Relaxed structures from a DFT study of Si on Rh's site at the top of the slip by 1/6[11-2] on (111) in Rh (Fm-3m)

They can include metastable forms and reference structures, such as a clean host or a free molecule. Learned potentials proposed many of the starting structures, and made any amorphous part.

A guest at one site (Rh119Si), relaxed in r2SCAN with the slip held:
120
Lattice="8.0634 -4.6554 0 0 9.3109 0 -0.5913 1.2104 22.0072" pbc="T T T"
Rh 5.376 -1.553 1.067
Rh 1.345 0.776 1.067
Rh 4.031 0.777 1.07
Rh 6.718 0.776 1.068
Rh -0.002 3.105 1.07
Rh 2.689 3.103 1.069
Rh 5.377 3.105 1.071
Rh 1.344 5.431 1.067
Rh 4.031 5.431 1.067
Rh 6.72 5.43 1.067
Rh -0.001 7.759 1.066
Rh 2.689 7.758 1.072
Rh 4.031 -0.777 3.263
Rh 6.717 -0.776 3.269
Rh 0.001 1.553 3.259
Rh 2.689 1.553 3.27
Rh 5.376 1.553 3.266
Rh 1.343 3.88 3.263
Rh 4.033 3.879 3.265
Rh 6.721 3.88 3.27
Rh -0.002 6.207 3.263
Rh 2.687 6.205 3.268
Rh 5.376 6.206 3.263
Rh 1.344 8.535 3.259
Rh -0.007 9.306 5.448
Rh 6.723 -2.334 5.461
Rh 2.69 0.001 5.46
Rh 5.379 -0.001 5.454
Rh 1.345 2.329 5.46
Rh 4.032 2.327 5.469
Rh 6.717 2.325 5.471
Rh 0.001 4.658 5.462
Rh 2.689 4.661 5.453
Rh 5.373 4.654 5.47
Rh 1.341 6.99 5.46
Rh 4.034 6.983 5.462
Rh 5.384 -1.555 7.648
Rh 1.352 0.782 7.642
Rh -0.006 3.108 7.644
Rh 1.347 5.44 7.646
Rh 2.689 7.753 7.645
Rh 4.013 0.781 7.678
Rh 6.714 0.777 7.666
Rh 2.682 3.086 7.676
Rh 5.379 3.105 7.669
Rh 4.031 5.425 7.665
Rh 6.729 5.428 7.665
Rh 0.003 7.768 7.665
Rh 4.034 -0.81 9.801
Rh 6.71 -0.787 9.839
Rh 0.081 1.571 9.845
Si 2.696 1.556 9.802
Rh 1.315 3.9 9.798
Rh -0.006 6.216 9.842
Rh 2.675 6.206 9.837
Rh 5.38 6.198 9.841
Rh 1.4 8.594 9.847
Rh 5.312 1.545 9.861
Rh 3.994 3.829 9.86
Rh 6.726 3.883 9.851
Rh 3.433 0.457 12.014
Rh 2.113 2.744 12.007
Rh 4.78 -1.886 12.107
Rh 7.461 -1.889 12.118
Rh 0.738 0.426 12.125
Rh 6.136 0.43 12.118
Rh 4.799 2.771 12.141
Rh 7.469 2.766 12.121
Rh 0.757 5.082 12.106
Rh 3.44 5.099 12.116
Rh 6.129 5.087 12.121
Rh 2.093 7.405 12.119
Rh 7.474 -3.441 14.299
Rh 3.437 -1.114 14.288
Rh 6.125 -1.116 14.297
Rh 2.102 1.214 14.265
Rh 4.78 1.208 14.293
Rh 7.471 1.209 14.295
Rh 0.755 3.533 14.287
Rh 3.435 3.534 14.292
Rh 6.131 3.54 14.305
Rh 2.096 5.862 14.297
Rh 4.784 5.867 14.296
Rh 0.758 8.194 14.299
Rh 6.127 -2.668 16.488
Rh 2.097 -0.339 16.484
Rh 4.783 -0.341 16.484
Rh 7.476 -0.344 16.482
Rh 0.756 1.985 16.484
Rh 3.438 1.985 16.479
Rh 6.127 1.986 16.489
Rh 2.097 4.312 16.484
Rh 4.784 4.315 16.488
Rh 7.473 4.315 16.489
Rh 0.753 6.64 16.488
Rh 3.439 6.646 16.482
Rh 4.783 -1.893 18.683
Rh 7.473 -1.894 18.682
Rh 0.754 0.435 18.685
Rh 3.441 0.435 18.682
Rh 6.131 0.432 18.681
Rh 2.098 2.762 18.681
Rh 4.783 2.762 18.682
Rh 7.47 2.762 18.682
Rh 0.753 5.09 18.684
Rh 3.44 5.093 18.681
Rh 6.126 5.089 18.683
Rh 2.096 7.42 18.683
Rh 7.472 -3.445 20.878
Rh 3.441 -1.117 20.88
Rh 6.13 -1.118 20.879
Rh 2.097 1.211 20.879
Rh 4.784 1.211 20.88
Rh 7.471 1.21 20.88
Rh 0.754 3.538 20.879
Rh 3.44 3.537 20.879
Rh 6.127 3.538 20.88
Rh 2.096 5.867 20.878
Rh 4.784 5.866 20.88
Rh 0.753 8.193 20.88

A guest at one site (Rh119Si), relaxed in r2SCAN with the slip held:
120
Lattice="8.0634 -4.6554 0 0 9.3109 0 -0.5913 1.2104 22.0072" pbc="T T T"
Rh 5.372 -1.55 1.074
Rh 1.344 0.776 1.073
Rh 4.032 0.777 1.067
Rh 6.72 0.776 1.068
Rh 0 3.103 1.066
Rh 2.689 3.104 1.067
Rh 5.38 3.106 1.075
Rh 1.344 5.429 1.074
Rh 4.032 5.431 1.067
Rh 6.719 5.432 1.066
Rh 0 7.758 1.065
Rh 2.687 7.758 1.067
Rh 4.033 -0.777 3.26
Rh 6.725 -0.777 3.265
Rh 2.685 1.55 3.268
Rh 5.372 1.548 3.266
Rh 0.002 1.55 3.267
Rh 1.345 3.883 3.258
Rh 4.027 3.878 3.266
Rh 6.717 3.878 3.258
Rh -0.001 6.212 3.265
Rh 2.689 6.212 3.265
Rh 5.379 6.204 3.265
Rh 1.344 8.538 3.266
Rh 6.716 -2.326 5.458
Rh 2.67 0.01 5.483
Rh 5.376 -0.004 5.462
Rh 1.344 2.311 5.481
Rh 4.035 2.329 5.46
Rh 6.717 2.33 5.463
Rh 0.003 4.658 5.461
Rh 2.685 4.657 5.462
Rh 5.376 4.652 5.462
Rh 1.344 6.979 5.459
Rh 4.035 6.986 5.463
Rh 0.015 9.318 5.479
Rh 0.014 3.079 7.647
Rh 5.376 3.104 7.649
Rh 6.75 5.43 7.645
Rh 0.016 7.787 7.648
Rh 2.673 7.784 7.65
Rh 5.374 -1.551 7.651
Si 1.35 0.781 7.678
Rh 3.998 0.774 7.651
Rh 6.72 0.777 7.651
Rh 2.669 3.074 7.65
Rh 1.344 5.429 7.65
Rh 4.032 5.431 7.651
Rh 4.033 -0.78 9.836
Rh 6.712 -0.78 9.825
Rh 0.019 1.534 9.801
Rh 2.682 1.548 9.812
Rh 5.375 1.559 9.83
Rh 1.34 3.883 9.835
Rh 4.037 3.875 9.831
Rh 6.717 3.879 9.832
Rh 0.005 6.205 9.831
Rh 2.681 6.203 9.826
Rh 5.377 6.213 9.83
Rh 1.338 8.558 9.804
Rh 4.783 -1.892 12.113
Rh 7.473 -1.891 12.108
Rh 0.756 0.438 12.098
Rh 3.439 0.435 12.11
Rh 6.127 0.436 12.109
Rh 2.096 2.76 12.11
Rh 4.779 2.76 12.116
Rh 7.473 2.763 12.107
Rh 0.752 5.089 12.113
Rh 3.441 5.088 12.11
Rh 6.13 5.09 12.107
Rh 2.1 7.415 12.109
Rh 7.472 -3.446 14.291
Rh 3.44 -1.118 14.299
Rh 6.13 -1.117 14.291
Rh 2.096 1.209 14.292
Rh 4.784 1.21 14.296
Rh 7.471 1.211 14.294
Rh 0.752 3.538 14.298
Rh 3.441 3.539 14.296
Rh 6.129 3.539 14.296
Rh 2.097 5.868 14.291
Rh 4.785 5.864 14.294
Rh 0.751 8.194 14.29
Rh 6.128 -2.669 16.485
Rh 2.097 -0.341 16.487
Rh 4.785 -0.342 16.487
Rh 7.473 -0.342 16.485
Rh 0.753 1.985 16.487
Rh 3.441 1.987 16.486
Rh 6.128 1.986 16.488
Rh 2.096 4.314 16.486
Rh 4.784 4.314 16.489
Rh 7.472 4.314 16.486
Rh 0.752 6.642 16.487
Rh 3.439 6.642 16.486
Rh 4.785 -1.893 18.684
Rh 7.472 -1.893 18.682
Rh 0.752 0.435 18.683
Rh 3.44 0.435 18.685
Rh 6.128 0.434 18.685
Rh 2.096 2.762 18.683
Rh 4.783 2.762 18.685
Rh 7.472 2.762 18.685
Rh 0.753 5.091 18.684
Rh 3.441 5.09 18.685
Rh 6.128 5.09 18.684
Rh 2.097 7.417 18.685
Rh 7.473 -3.445 20.88
Rh 3.441 -1.117 20.88
Rh 6.126 -1.116 20.882
Rh 2.095 1.211 20.881
Rh 4.784 1.21 20.88
Rh 7.473 1.21 20.88
Rh 0.753 3.538 20.88
Rh 3.442 3.539 20.883
Rh 6.128 3.539 20.879
Rh 2.096 5.866 20.88
Rh 4.785 5.865 20.88
Rh 0.753 8.191 20.882

A guest at one site (Rh119Si), relaxed in r2SCAN with the slip held:
120
Lattice="8.0634 -4.6554 0 0 9.3109 0 -0.5913 1.2104 22.0072" pbc="T T T"
Rh 5.379 -1.556 1.07
Rh 1.344 0.778 1.07
Rh 4.033 0.775 1.063
Rh 6.725 0.774 1.071
Rh 0.002 3.102 1.07
Rh 2.686 3.102 1.07
Rh 5.373 3.1 1.07
Rh 1.344 5.435 1.062
Rh 4.027 5.43 1.071
Rh 6.717 5.43 1.063
Rh -0.002 7.764 1.07
Rh 2.689 7.764 1.071
Rh 4.035 -0.773 3.267
Rh 6.717 -0.774 3.263
Rh 5.375 1.547 3.268
Rh 0.015 1.56 3.282
Rh 2.672 1.561 3.283
Rh 1.344 3.864 3.281
Rh 4.035 3.88 3.263
Rh 6.717 3.882 3.267
Rh 0.003 6.209 3.267
Rh 2.684 6.208 3.266
Rh 5.376 6.203 3.266
Rh 1.344 8.531 3.263
Rh 6.752 -2.327 5.457
Rh 2.673 0.029 5.458
Rh 5.376 0 5.458
Si 1.338 2.324 5.455
Rh 4 2.329 5.458
Rh 6.72 2.329 5.458
Rh 0.017 4.627 5.456
Rh 2.673 4.628 5.456
Rh 5.375 4.655 5.457
Rh 1.344 6.984 5.458
Rh 4.032 6.983 5.457
Rh 0.017 9.339 5.457
Rh 5.376 -1.547 7.643
Rh 1.344 0.793 7.63
Rh 4.036 0.774 7.648
Rh 6.718 0.773 7.644
Rh 0.016 3.094 7.629
Rh 2.669 3.093 7.622
Rh 5.375 3.108 7.644
Rh 1.344 5.436 7.647
Rh 4.034 5.428 7.644
Rh 6.717 5.43 7.648
Rh 0.004 7.758 7.644
Rh 2.685 7.759 7.645
Rh 4.028 -0.775 9.829
Rh 6.724 -0.772 9.838
Rh -0.005 1.55 9.833
Rh 2.687 1.554 9.828
Rh 5.374 1.557 9.83
Rh 1.344 3.876 9.828
Rh 4.027 3.877 9.838
Rh 6.721 3.88 9.829
Rh -0.002 6.204 9.829
Rh 2.691 6.203 9.83
Rh 5.376 6.208 9.828
Rh 1.35 8.537 9.839
Rh 4.786 -1.894 12.11
Rh 7.474 -1.893 12.115
Rh 0.754 0.435 12.115
Rh 3.441 0.434 12.113
Rh 6.127 0.431 12.106
Rh 2.095 2.762 12.108
Rh 4.785 2.763 12.114
Rh 7.472 2.763 12.11
Rh 0.754 5.09 12.113
Rh 3.44 5.09 12.114
Rh 6.128 5.09 12.109
Rh 2.092 7.419 12.106
Rh 7.47 -3.445 14.297
Rh 3.439 -1.118 14.293
Rh 6.128 -1.117 14.296
Rh 2.098 1.211 14.297
Rh 4.785 1.211 14.296
Rh 7.471 1.209 14.293
Rh 0.754 3.538 14.296
Rh 3.441 3.538 14.296
Rh 6.128 3.539 14.296
Rh 2.097 5.866 14.295
Rh 4.785 5.866 14.297
Rh 0.753 8.194 14.298
Rh 6.128 -2.669 16.489
Rh 2.097 -0.341 16.489
Rh 4.785 -0.341 16.489
Rh 7.473 -0.341 16.487
Rh 0.753 1.986 16.488
Rh 3.44 1.987 16.49
Rh 6.129 1.986 16.488
Rh 2.096 4.313 16.489
Rh 4.784 4.314 16.489
Rh 7.472 4.314 16.49
Rh 0.752 6.642 16.488
Rh 3.44 6.642 16.488
Rh 4.785 -1.894 18.685
Rh 7.472 -1.893 18.685
Rh 0.753 0.433 18.687
Rh 3.441 0.435 18.685
Rh 6.126 0.436 18.687
Rh 2.096 2.763 18.685
Rh 4.784 2.762 18.685
Rh 7.473 2.762 18.685
Rh 0.753 5.09 18.686
Rh 3.442 5.091 18.688
Rh 6.128 5.09 18.684
Rh 2.096 7.418 18.684
Rh 7.472 -3.446 20.878
Rh 3.44 -1.118 20.881
Rh 6.128 -1.117 20.878
Rh 2.097 1.21 20.878
Rh 4.782 1.212 20.886
Rh 7.472 1.21 20.878
Rh 0.753 3.538 20.885
Rh 3.44 3.539 20.879
Rh 6.128 3.538 20.881
Rh 2.097 5.866 20.879
Rh 4.787 5.867 20.886
Rh 0.753 8.191 20.886

A guest at one site (Rh119Si), relaxed in r2SCAN with the slip held:
120
Lattice="8.0634 -4.6554 0 0 9.3109 0 -0.5913 1.2104 22.0072" pbc="T T T"
Rh 5.379 -1.549 1.072
Rh 1.359 0.784 1.088
Rh 4.016 0.784 1.088
Rh 6.719 0.772 1.072
Rh -0.002 3.105 1.068
Rh 2.688 3.087 1.087
Rh 5.378 3.105 1.068
Rh 1.348 5.433 1.071
Rh 4.027 5.432 1.071
Rh 6.72 5.428 1.072
Rh -0.003 7.762 1.071
Rh 2.688 7.756 1.068
Rh 6.719 -0.776 3.262
Rh 4.015 -0.747 3.263
Rh 0.031 1.551 3.26
Si 2.688 1.554 3.26
Rh 5.345 1.552 3.263
Rh 1.36 3.85 3.26
Rh 4.016 3.851 3.261
Rh 6.72 3.879 3.262
Rh 0.001 6.207 3.262
Rh 2.688 6.207 3.261
Rh 5.375 6.207 3.262
Rh 1.36 8.563 3.262
Rh 2.688 0.016 5.437
Rh 1.36 2.319 5.435
Rh 4.016 2.318 5.437
Rh 6.721 -2.324 5.452
Rh 5.378 -0.002 5.457
Rh 6.719 2.331 5.453
Rh -0.003 4.653 5.452
Rh 2.688 4.659 5.455
Rh 5.378 4.653 5.453
Rh 1.348 6.984 5.453
Rh 4.029 6.982 5.453
Rh -0.003 9.31 5.456
Rh 5.371 -1.551 7.645
Rh 1.348 0.778 7.645
Rh 4.028 0.777 7.644
Rh 6.716 0.78 7.646
Rh 2.687 3.101 7.644
Rh 1.342 5.427 7.644
Rh 4.033 5.426 7.646
Rh 6.723 5.436 7.646
Rh 0.006 7.76 7.646
Rh -0.003 3.104 7.653
Rh 5.381 3.106 7.653
Rh 2.687 7.755 7.655
Rh 4.034 -0.775 9.833
Rh 6.724 -0.777 9.825
Rh 0 1.55 9.834
Rh 2.688 1.552 9.826
Rh 5.374 1.551 9.833
Rh 1.346 3.881 9.832
Rh 4.03 3.879 9.834
Rh 6.715 3.878 9.825
Rh 0 6.207 9.833
Rh 2.688 6.211 9.826
Rh 5.375 6.207 9.832
Rh 1.342 8.536 9.835
Rh 4.784 -1.893 12.113
Rh 7.472 -1.893 12.112
Rh 0.752 0.435 12.114
Rh 3.44 0.435 12.112
Rh 6.129 0.433 12.111
Rh 2.097 2.761 12.111
Rh 4.785 2.763 12.111
Rh 7.472 2.763 12.111
Rh 0.753 5.09 12.113
Rh 3.44 5.091 12.11
Rh 6.129 5.089 12.113
Rh 2.096 7.418 12.114
Rh 7.472 -3.445 14.298
Rh 3.44 -1.118 14.298
Rh 6.129 -1.117 14.298
Rh 2.097 1.211 14.296
Rh 4.784 1.211 14.298
Rh 7.471 1.21 14.297
Rh 0.753 3.538 14.296
Rh 3.44 3.538 14.295
Rh 6.129 3.538 14.298
Rh 2.097 5.865 14.296
Rh 4.785 5.866 14.298
Rh 0.753 8.193 14.299
Rh 6.129 -2.669 16.49
Rh 2.097 -0.344 16.492
Rh 4.785 -0.34 16.49
Rh 7.47 -0.341 16.491
Rh 0.754 1.986 16.49
Rh 3.439 1.987 16.489
Rh 6.128 1.986 16.49
Rh 2.097 4.314 16.489
Rh 4.786 4.314 16.492
Rh 7.472 4.315 16.489
Rh 0.753 6.641 16.489
Rh 3.44 6.641 16.489
Rh 4.784 -1.893 18.685
Rh 7.472 -1.893 18.683
Rh 0.752 0.433 18.683
Rh 3.439 0.434 18.683
Rh 6.126 0.436 18.691
Rh 2.097 2.763 18.689
Rh 4.784 2.763 18.684
Rh 7.472 2.762 18.686
Rh 0.752 5.09 18.683
Rh 3.441 5.09 18.684
Rh 6.131 5.091 18.691
Rh 2.097 7.416 18.691
Rh 7.469 -3.447 20.875
Rh 3.442 -1.112 20.883
Rh 6.132 -1.122 20.883
Rh 2.097 1.214 20.883
Rh 4.787 1.21 20.875
Rh 7.478 1.209 20.883
Rh 0.755 3.537 20.883
Rh 3.438 3.537 20.883
Rh 6.125 3.534 20.883
Rh 2.097 5.869 20.874
Rh 4.779 5.864 20.883
Rh 0.751 8.199 20.883

A guest at one site (Rh119Si), relaxed in r2SCAN with the slip held:
120
Lattice="8.0634 -4.6554 0 0 9.3109 0 -0.5913 1.2104 22.0072" pbc="T T T"
Rh 5.376 -1.551 1.067
Si 1.343 0.774 1.066
Rh 3.999 0.776 1.068
Rh 6.721 0.776 1.066
Rh 0.016 3.076 1.066
Rh 2.671 3.074 1.066
Rh 5.376 3.104 1.067
Rh 1.344 5.432 1.066
Rh 4.031 5.431 1.066
Rh 6.751 5.432 1.066
Rh 0.016 7.789 1.067
Rh 2.672 7.787 1.068
Rh 0.016 1.543 3.24
Rh 2.674 1.544 3.242
Rh 1.344 8.552 3.241
Rh 4.034 -0.778 3.261
Rh 6.716 -0.779 3.256
Rh 5.375 1.555 3.257
Rh 1.343 3.883 3.26
Rh 4.034 3.876 3.257
Rh 6.717 3.878 3.261
Rh 0.004 6.207 3.256
Rh 2.684 6.205 3.257
Rh 5.376 6.211 3.256
Rh 6.718 -2.327 5.461
Rh 2.686 0.001 5.454
Rh 5.372 0.004 5.454
Rh 1.344 2.325 5.454
Rh 4.034 2.329 5.462
Rh 6.725 2.329 5.454
Rh -0.002 4.651 5.453
Rh 2.69 4.651 5.454
Rh 5.379 4.66 5.454
Rh 1.344 6.979 5.462
Rh 4.027 6.985 5.454
Rh 0.002 9.313 5.454
Rh 5.378 -1.553 7.642
Rh 1.344 0.776 7.643
Rh 6.72 0.776 7.649
Rh 0.001 3.105 7.649
Rh 5.373 3.102 7.642
Rh 1.344 5.434 7.643
Rh 4.032 5.431 7.648
Rh 6.719 5.43 7.649
Rh -0.001 7.759 7.65
Rh 2.688 7.759 7.65
Rh 4.033 0.775 7.65
Rh 2.689 3.105 7.651
Rh 4.033 -0.779 9.83
Rh 6.72 -0.776 9.832
Rh 0.002 1.552 9.83
Rh 2.687 1.551 9.831
Rh 5.374 1.552 9.833
Rh 1.342 3.881 9.829
Rh 4.032 3.879 9.833
Rh 6.719 3.88 9.829
Rh 0.001 6.207 9.833
Rh 2.688 6.208 9.833
Rh 5.377 6.208 9.832
Rh 1.343 8.536 9.831
Rh 4.785 -1.893 12.113
Rh 7.472 -1.894 12.112
Rh 0.752 0.435 12.112
Rh 3.44 0.435 12.115
Rh 6.129 0.434 12.113
Rh 2.097 2.761 12.113
Rh 4.783 2.762 12.114
Rh 7.473 2.762 12.113
Rh 0.752 5.09 12.113
Rh 3.44 5.09 12.113
Rh 6.129 5.09 12.113
Rh 2.097 7.419 12.114
Rh 7.473 -3.445 14.298
Rh 3.44 -1.117 14.298
Rh 6.125 -1.116 14.3
Rh 2.096 1.211 14.298
Rh 4.784 1.21 14.298
Rh 7.473 1.21 14.298
Rh 0.753 3.537 14.297
Rh 3.444 3.54 14.301
Rh 6.128 3.538 14.297
Rh 2.096 5.866 14.297
Rh 4.784 5.866 14.298
Rh 0.752 8.191 14.3
Rh 6.129 -2.668 16.487
Rh 2.096 -0.342 16.488
Rh 4.782 -0.34 16.495
Rh 7.472 -0.342 16.487
Rh 0.752 1.986 16.494
Rh 3.44 1.987 16.488
Rh 6.128 1.986 16.49
Rh 2.097 4.314 16.488
Rh 4.786 4.315 16.496
Rh 7.473 4.313 16.487
Rh 0.753 6.639 16.495
Rh 3.44 6.642 16.49
Rh 4.788 -1.897 18.688
Rh 7.474 -1.895 18.688
Rh 0.752 0.437 18.688
Rh 3.443 0.433 18.68
Rh 6.134 0.433 18.688
Rh 2.094 2.76 18.688
Rh 4.781 2.758 18.688
Rh 7.471 2.768 18.688
Rh 0.752 5.094 18.68
Rh 3.435 5.089 18.688
Rh 6.125 5.088 18.679
Rh 2.098 7.423 18.688
Rh 7.488 -3.437 20.9
Rh 3.443 -1.115 20.884
Rh 6.126 -1.116 20.88
Rh 2.081 1.221 20.901
Rh 4.784 1.206 20.885
Rh 7.475 1.212 20.884
Rh 0.753 3.522 20.9
Rh 3.443 3.539 20.881
Rh 6.126 3.541 20.884
Rh 2.093 5.866 20.884
Rh 4.784 5.862 20.884
Rh 0.753 8.19 20.881
